Relaxed surfaces of PbIn2P2 (P63/mmc)

Miller indices refer to the conventional cell with roughly a = 4.1 Å, c = 17.4 Å. A slab's termination, or an adsorbate's site, needn't be the most stable one. Unless it was free, the lattice is the bulk crystal's, which may come from another functional.

A (0001) slab (8 In, 8 P and 4 Pb atoms), relaxed in r2SCAN+rVV10:
20
Lattice="4.0812 0 0 0 7.0688 0 0 0 32.167" pbc="T T F"
Pb 0 7.03 7.454
P 2.041 1.055 9.1
P 0 4.863 9.132
In 0 2.478 10.074
In 2.041 5.828 10.373
In 0 2.382 12.95
In 2.041 5.872 13.135
P 2.041 1.232 14.125
P 0 4.659 14.274
Pb 0 0.04 16.075
Pb 2.041 3.495 16.092
P 2.041 5.944 17.893
P 0 2.302 18.042
In 0 4.732 19.032
In 2.041 1.152 19.217
In 0 4.775 21.794
In 2.041 1.056 22.093
P 2.041 5.74 23.035
P 0 2.48 23.067
Pb 2.041 3.573 24.713

A (0001) slab (4 In, 4 P and 2 Pb atoms), relaxed in r2SCAN+rVV10:
10
Lattice="4.0812 0 0 -2.0406 3.5344 0 0 0 29.362" pbc="T T F"
In 2.041 1.178 7.127
P 0 2.356 8.402
Pb 0 0 10.17
P 2.041 1.178 12.165
In 0 2.356 13.276
In 0 2.356 16.086
P 2.041 1.178 17.197
Pb 0 0 19.192
P 0 2.356 20.96
In 2.041 1.178 22.235

A (10-10) slab (12 In, 12 P and 6 Pb atoms), relaxed in r2SCAN+rVV10:
30
Lattice="4.0812 0 0 0 17.747 0 0 0 26.2013" pbc="T T F"
In 2.041 11.915 7.717
In 2.041 14.705 7.717
P 0 10.554 8.276
P 0 16.066 8.276
Pb 2.041 0.332 9.725
Pb 2.041 8.541 9.725
In 0 11.876 10.608
In 0 14.744 10.608
P 0 1.967 10.832
P 0 6.907 10.832
P 2.041 10.675 11.738
P 2.041 15.946 11.738
In 2.041 3.026 12.093
In 2.041 5.848 12.093
Pb 0 0 13.101
Pb 0 8.874 13.101
In 2.041 11.899 14.108
In 2.041 14.721 14.108
P 2.041 1.801 14.463
P 2.041 7.072 14.463
P 0 10.84 15.369
P 0 15.78 15.369
In 0 3.003 15.594
In 0 5.871 15.594
Pb 2.041 9.206 16.476
Pb 2.041 17.415 16.476
P 0 1.681 17.926
P 0 7.193 17.926
In 2.041 3.042 18.484
In 2.041 5.832 18.484

A (10-11) slab (24 In, 24 P and 12 Pb atoms), relaxed in r2SCAN+rVV10:
60
Lattice="8.1623 0 0 2.0406 18.0956 0 0 0 24.819" pbc="T T F"
Pb 8.162 0.441 7.438
In 4.08 12.071 7.734
In 8.156 12.082 7.747
P 2.037 10.629 7.934
P 6.119 10.626 7.951
In 4.097 14.803 8.229
In 8.12 14.824 8.245
P 1.904 1.687 8.921
P 6.243 1.7 8.884
Pb 8.16 8.365 8.969
Pb 4.084 8.408 9.068
P 2.042 16.04 9.05
P 6.094 16.028 9.166
P 2.044 6.601 9.791
P 6.115 6.605 9.777
In 4.081 2.551 10.023
In 8.142 2.648 10.333
In 2.039 11.396 10.492
In 6.121 11.404 10.518
In 4.084 5.264 10.73
Pb 4.085 17.689 10.726
Pb 8.147 17.697 10.704
In 8.156 5.359 10.866
In 2.067 14.171 11.121
In 6.11 14.174 11.116
P 8.166 10.001 11.365
P 4.075 10.083 11.483
P 4.08 1.078 12.218
P 8.146 1.01 12.371
Pb 2.069 8.01 12.4
Pb 6.093 8.015 12.419
P 8.179 15.014 12.448
P 4.082 14.946 12.601
P 4.088 5.942 13.336
P 8.158 6.023 13.454
In 2.052 1.851 13.703
In 6.096 1.853 13.698
In 8.168 10.666 13.953
In 4.079 10.761 14.089
Pb 2.056 16.423 14.115
Pb 6.118 16.432 14.093
In 2.041 4.621 14.301
In 6.123 4.629 14.327
In 8.182 13.377 14.486
In 4.082 13.474 14.796
P 2.047 9.42 15.042
P 6.118 9.423 15.028
P 4.109 18.092 15.653
Pb 4.078 7.617 15.751
P 8.161 18.08 15.769
Pb 8.164 7.659 15.85
P 1.919 14.325 15.935
P 6.258 14.337 15.898
In 4.065 1.222 16.59
In 8.205 1.2 16.574
P 2.043 5.399 16.868
P 6.126 5.395 16.885
In 8.169 3.943 17.072
In 4.082 3.954 17.085
Pb 8.163 15.584 17.381

A (20-21) slab (24 In, 24 P and 12 Pb atoms), relaxed in r2SCAN+rVV10 with the first 25 atoms held:
60
Lattice="4.0812 0 0 2.0406 35.6696 0 0 0 27.3005" pbc="T T F"
P 4.081 19.06 11.492
P 2.041 10.113 11.785
Pb 2.041 34.969 11.892
P 4.081 24.156 11.999
P 2.041 15.209 12.292
In 4.081 29.042 12.486
Pb 4.081 8.129 12.771
In 2.041 20.095 12.779
In 4.081 31.833 12.763
In 2.041 22.887 13.057
P 2.041 1.05 13.25
P 2.041 27.773 13.543
Pb 4.081 16.959 13.65
P 2.041 6.146 13.757
P 2.041 32.869 14.051
In 2.041 11.032 14.244
In 4.081 2.085 14.537
In 2.041 13.823 14.522
Pb 4.081 25.789 14.53
In 4.081 4.877 14.815
P 2.041 18.71 15.009
P 4.081 9.763 15.302
Pb 4.081 34.619 15.409
P 2.041 23.805 15.516
P 4.081 14.859 15.809
In 2.041 11.678 7.789
In 2.041 14.434 8.062
P 4.081 10.282 8.242
Pb 4.081 35.193 8.515
P 4.081 15.72 8.772
In 2.041 32.52 8.969
Pb 2.041 8.217 9.452
In 2.041 29.694 9.557
P 4.081 1.204 9.752
P 4.081 28.204 9.994
P 4.081 6.452 10.251
Pb 2.041 17.498 10.351
P 4.081 33.284 10.57
In 4.081 11.361 10.704
In 2.041 2.344 10.975
In 4.081 14.192 10.985
Pb 2.041 26.023 11.173
In 2.041 5.168 11.28
In 2.041 28.848 16.003
Pb 2.041 7.999 16.106
In 4.081 19.739 16.311
In 2.041 31.693 16.43
In 4.081 22.576 16.6
P 4.081 0.63 16.754
Pb 2.041 16.432 16.95
P 4.081 27.501 17.031
P 4.081 5.952 17.295
P 4.081 32.781 17.442
In 2.041 1.808 17.662
In 2.041 4.585 17.806
Pb 2.041 25.778 17.827
P 4.081 18.204 18.525
P 4.081 23.654 19.056
In 2.041 19.496 19.235
In 2.041 22.26 19.502
